Relaxed structures from a DFT study of the hcp Re(0001) / fcc Rh(111) junction

They can include metastable forms and reference structures, such as a clean host or a free molecule. Learned potentials proposed many of the starting structures, and made any amorphous part.

The stack (Re20Rh20), relaxed in r2SCAN under constraints:
40
Lattice="5.4457 0 0 -2.7229 4.7161 0 0 0 33" pbc="T T F"
Re 0 1.572 6.5
Re 2.723 1.572 6.5
Re -1.361 3.93 6.5
Re 1.361 3.93 6.5
Re 0 0 8.749
Re 2.723 0 8.749
Re -1.361 2.358 8.749
Re 1.361 2.358 8.749
Re 0.003 1.572 11.027
Re 2.726 1.572 11.027
Re -1.359 3.93 11.027
Re 1.364 3.93 11.027
Re 0.004 0.001 13.245
Re 2.727 0.001 13.245
Re -1.357 2.359 13.245
Re 1.366 2.359 13.245
Re 0.003 1.572 15.497
Re 2.726 1.572 15.497
Re -1.359 3.93 15.497
Re 1.364 3.93 15.497
Rh 0.004 0 17.618
Rh 2.727 0 17.618
Rh -1.358 2.358 17.618
Rh 1.365 2.358 17.618
Rh 0.006 1.57 19.865
Rh 2.729 1.57 19.865
Rh -1.355 3.928 19.865
Rh 1.367 3.928 19.865
Rh -1.355 2.354 22.049
Rh 1.368 2.354 22.049
Rh -2.716 4.712 22.049
Rh 0.007 4.712 22.049
Rh 1.364 0.783 24.194
Rh 4.087 0.783 24.194
Rh 0.002 3.141 24.194
Rh 2.725 3.141 24.194
Rh 0.002 1.569 26.373
Rh 2.725 1.569 26.373
Rh -1.359 3.927 26.373
Rh 1.364 3.927 26.373

The stack (Re20Rh20), relaxed in r2SCAN under constraints:
40
Lattice="5.4457 0 0 -2.7229 4.7161 0 0 0 33" pbc="T T F"
Re 0 1.572 6.5
Re 2.723 1.572 6.5
Re -1.361 3.93 6.5
Re 1.361 3.93 6.5
Re 0 0 8.749
Re 2.723 0 8.749
Re -1.361 2.358 8.749
Re 1.361 2.358 8.749
Re 0.003 1.572 11.022
Re 2.726 1.572 11.022
Re -1.359 3.93 11.022
Re 1.364 3.93 11.022
Re 0.004 0.002 13.249
Re 2.727 0.002 13.249
Re -1.358 2.36 13.249
Re 1.365 2.36 13.249
Re 0.004 1.573 15.493
Re 2.727 1.573 15.493
Re -1.357 3.931 15.493
Re 1.366 3.931 15.493
Rh 0.004 0.002 17.624
Rh 2.727 0.002 17.624
Rh -1.357 2.36 17.624
Rh 1.366 2.36 17.624
Rh 0.003 1.576 19.867
Rh 2.726 1.576 19.867
Rh -1.358 3.934 19.867
Rh 1.365 3.934 19.867
Rh 1.362 0.79 22.052
Rh 4.085 0.79 22.052
Rh 0 3.149 22.052
Rh 2.723 3.149 22.052
Rh 0.004 0.005 24.201
Rh 2.726 0.005 24.201
Rh -1.358 2.363 24.201
Rh 1.365 2.363 24.201
Rh 0.004 1.577 26.38
Rh 2.726 1.577 26.38
Rh -1.358 3.935 26.38
Rh 1.365 3.935 26.38

The stack (Re20Rh20), relaxed in r2SCAN under constraints:
40
Lattice="5.4457 0 0 -2.7229 4.7161 0 0 0 33" pbc="T T F"
Re 0 1.572 6.5
Re 2.723 1.572 6.5
Re -1.361 3.93 6.5
Re 1.361 3.93 6.5
Re 0 0 8.749
Re 2.723 0 8.749
Re -1.361 2.358 8.749
Re 1.361 2.358 8.749
Re 0.002 1.576 11.034
Re 2.725 1.576 11.034
Re -1.359 3.934 11.034
Re 1.363 3.934 11.034
Re 0.002 0.005 13.251
Re 2.724 0.005 13.251
Re -1.36 2.363 13.251
Re 1.363 2.363 13.251
Re 1.361 0.791 15.487
Re 4.084 0.791 15.487
Re 0 3.149 15.487
Re 2.723 3.149 15.487
Rh 0 0.005 17.613
Rh 2.723 0.005 17.613
Rh -1.361 2.363 17.613
Rh 1.361 2.363 17.613
Rh 1.36 0.787 19.859
Rh 4.083 0.787 19.859
Rh -0.002 3.145 19.859
Rh 2.721 3.145 19.859
Rh 0.001 1.574 22.047
Rh 2.724 1.574 22.047
Rh -1.36 3.932 22.047
Rh 1.363 3.932 22.047
Rh 2.72 0.001 24.194
Rh 5.443 0.001 24.194
Rh 1.359 2.36 24.194
Rh 4.082 2.36 24.194
Rh 1.359 0.787 26.372
Rh 4.082 0.787 26.372
Rh -0.002 3.146 26.372
Rh 2.72 3.146 26.372

The stack (Re20Rh20), relaxed in r2SCAN under constraints:
40
Lattice="5.4457 0 0 -2.7229 4.7161 0 0 0 33" pbc="T T F"
Re 0 1.572 6.5
Re 2.723 1.572 6.5
Re -1.361 3.93 6.5
Re 1.361 3.93 6.5
Re 0 0 8.749
Re 2.723 0 8.749
Re -1.361 2.358 8.749
Re 1.361 2.358 8.749
Re 0 1.575 11.035
Re 2.723 1.575 11.035
Re -1.361 3.933 11.035
Re 1.361 3.933 11.035
Re -0.001 0.003 13.25
Re 2.722 0.003 13.25
Re -1.362 2.361 13.25
Re 1.361 2.361 13.25
Re 1.36 0.789 15.493
Re 4.083 0.789 15.493
Re -0.002 3.147 15.493
Re 2.721 3.147 15.493
Rh 2.72 0.003 17.61
Rh 5.443 0.003 17.61
Rh 1.359 2.361 17.61
Rh 4.082 2.361 17.61
Rh 1.357 0.791 19.858
Rh 4.08 0.791 19.858
Rh -0.005 3.149 19.858
Rh 2.718 3.149 19.858
Rh 2.718 0.006 22.044
Rh 5.44 0.006 22.044
Rh 1.356 2.364 22.044
Rh 4.079 2.364 22.044
Rh -0.001 1.577 24.187
Rh 2.722 1.577 24.187
Rh -1.362 3.935 24.187
Rh 1.361 3.935 24.187
Rh 1.361 0.791 26.366
Rh 4.084 0.791 26.366
Rh -0.001 3.149 26.366
Rh 2.722 3.149 26.366

One of the parted halves (Re20), relaxed in r2SCAN with the first 8 atoms held:
20
Lattice="5.4457 0 0 -2.7229 4.7161 0 0 0 33" pbc="T T F"
Re 0 1.572 6.5
Re 2.723 1.572 6.5
Re -1.361 3.93 6.5
Re 1.361 3.93 6.5
Re 0 0 8.749
Re 2.723 0 8.749
Re -1.361 2.358 8.749
Re 1.361 2.358 8.749
Re 0.001 1.575 10.988
Re 2.724 1.575 10.988
Re -1.361 3.933 10.988
Re 1.363 3.934 10.988
Re 0.004 0.004 13.291
Re 2.727 0.004 13.292
Re -1.357 2.362 13.292
Re 1.365 2.362 13.292
Re 0.003 1.577 15.422
Re 2.726 1.577 15.422
Re -1.358 3.934 15.422
Re 1.365 3.935 15.422

One of the parted halves (Rh20), relaxed in r2SCAN with the first 8 atoms held:
20
Lattice="5.4457 0 0 -2.7229 4.7161 0 0 0 33" pbc="T T F"
Rh 2.72 0.001 24.194
Rh 5.443 0.001 24.194
Rh 1.359 2.36 24.194
Rh 4.082 2.36 24.194
Rh 1.359 0.787 26.372
Rh 4.082 0.787 26.372
Rh -0.002 3.146 26.372
Rh 2.72 3.146 26.372
Rh 1.358 2.355 17.72
Rh 4.08 2.356 17.721
Rh -0.004 4.714 17.72
Rh 2.72 4.714 17.721
Rh 1.36 0.788 19.85
Rh 4.082 0.788 19.851
Rh -0.001 3.146 19.851
Rh 2.722 3.145 19.851
Rh -0.002 1.574 22.026
Rh 2.721 1.574 22.025
Rh -1.363 3.932 22.026
Rh 1.359 3.932 22.026

One of the parted halves (Rh20, net moment 4.7 μB), relaxed in r2SCAN with the first 8 atoms held:
20
Lattice="5.4457 0 0 -2.7229 4.7161 0 0 0 33" pbc="T T F"
Rh 2.72 0.001 24.194
Rh 5.443 0.001 24.194
Rh 1.359 2.36 24.194
Rh 4.082 2.36 24.194
Rh 1.359 0.787 26.372
Rh 4.082 0.787 26.372
Rh -0.002 3.146 26.372
Rh 2.72 3.146 26.372
Rh -0.001 0.001 17.716
Rh 2.721 0.002 17.716
Rh -1.363 2.36 17.716
Rh 1.36 2.359 17.715
Rh 1.361 0.79 19.85
Rh 4.083 0.79 19.85
Rh -0.001 3.148 19.85
Rh 2.722 3.147 19.85
Rh -0.002 1.575 22.023
Rh 2.721 1.575 22.024
Rh -1.363 3.933 22.024
Rh 1.359 3.933 22.023
